Relaxed crystal structures

Zr2HgC (P63/mmc), relaxed in r2SCAN:
{"group": "P6_3/mmc", "cell": {"a": 3.35, "c": 14.819}, "sites": [["Zr", "4f", "1/3", "2/3", 0.5848], ["Hg", "2c", "1/3", "2/3", 0.25], ["C", "2a", 0, 0, 0]]}

RbZrS2 (P63/mmc), relaxed in r2SCAN:
{"group": "P6_3/mmc", "cell": {"a": 3.763, "c": 15.475}, "sites": [["S", "4f", "1/3", "2/3", 0.596], ["Rb", "2c", "1/3", "2/3", 0.25], ["Zr", "2a", 0, 0, 0]]}

HgZrS2 (P63/mmc), no spin, relaxed in r2SCAN:
{"group": "P6_3/mmc", "cell": {"a": 3.663, "c": 17.892}, "sites": [["S", "4f", "1/3", "2/3", 0.5813], ["Hg", "2c", "1/3", "2/3", 0.25], ["Zr", "2a", 0, 0, 0]]}

TlZrS2 (P63/mmc), relaxed in r2SCAN:
{"group": "P6_3/mmc", "cell": {"a": 3.62, "c": 17.045}, "sites": [["S", "4f", "1/3", "2/3", 0.589], ["Tl", "2c", "1/3", "2/3", 0.25], ["Zr", "2a", 0, 0, 0]]}

TlZrS2 (P63/mmc), no spin, relaxed in r2SCAN:
{"group": "P6_3/mmc", "cell": {"a": 3.625, "c": 18.367}, "sites": [["S", "4f", "1/3", "2/3", 0.0815], ["Tl", "2c", "1/3", "2/3", 0.25], ["Zr", "2a", 0, 0, 0]]}

TlZrTe2 (P63/mmc), relaxed in r2SCAN:
{"group": "P6_3/mmc", "cell": {"a": 4.025, "c": 17.507}, "sites": [["Te", "4f", "1/3", "2/3", 0.6022], ["Tl", "2c", "1/3", "2/3", 0.25], ["Zr", "2a", 0, 0, 0]]}

TlZrSe2 (P63/mmc), relaxed in r2SCAN:
{"group": "P6_3/mmc", "cell": {"a": 3.751, "c": 17.431}, "sites": [["Se", "4f", "1/3", "2/3", 0.5934], ["Tl", "2c", "1/3", "2/3", 0.25], ["Zr", "2a", 0, 0, 0]]}

TlZrSe2 (P63/mmc), relaxed in r2SCAN:
{"group": "P6_3/mmc", "cell": {"a": 3.765, "c": 16.707}, "sites": [["Se", "4f", "1/3", "2/3", 0.6496], ["Zr", "2c", "1/3", "2/3", 0.25], ["Tl", "2a", 0, 0, 0]]}

TlZrSe2 (P63/mmc), no spin, relaxed in r2SCAN:
{"group": "P6_3/mmc", "cell": {"a": 3.781, "c": 16.406}, "sites": [["Se", "4f", "1/3", "2/3", 0.6485], ["Zr", "2c", "1/3", "2/3", 0.25], ["Tl", "2a", 0, 0, 0]]}

GaZrS2 (P63/mmc), relaxed in r2SCAN:
{"group": "P6_3/mmc", "cell": {"a": 3.58, "c": 14.725}, "sites": [["S", "4f", "1/3", "2/3", 0.6079], ["Ga", "2c", "1/3", "2/3", 0.25], ["Zr", "2a", 0, 0, 0]]}

HgZrTe2 (P63/mmc), relaxed in r2SCAN:
{"group": "P6_3/mmc", "cell": {"a": 3.992, "c": 19.011}, "sites": [["Te", "4f", "1/3", "2/3", 0.5935], ["Hg", "2c", "1/3", "2/3", 0.25], ["Zr", "2a", 0, 0, 0]]}

PbZrS2 (P63/mmc), no spin, relaxed in r2SCAN:
{"group": "P6_3/mmc", "cell": {"a": 3.573, "c": 17.137}, "sites": [["S", "4f", "1/3", "2/3", 0.5903], ["Pb", "2c", "1/3", "2/3", 0.25], ["Zr", "2a", 0, 0, 0]]}

NaZrS2 (P63/mmc), relaxed in r2SCAN:
{"group": "P6_3/mmc", "cell": {"a": 3.666, "c": 13.754}, "sites": [["S", "4f", "1/3", "2/3", 0.6116], ["Na", "2c", "1/3", "2/3", 0.25], ["Zr", "2a", 0, 0, 0]]}
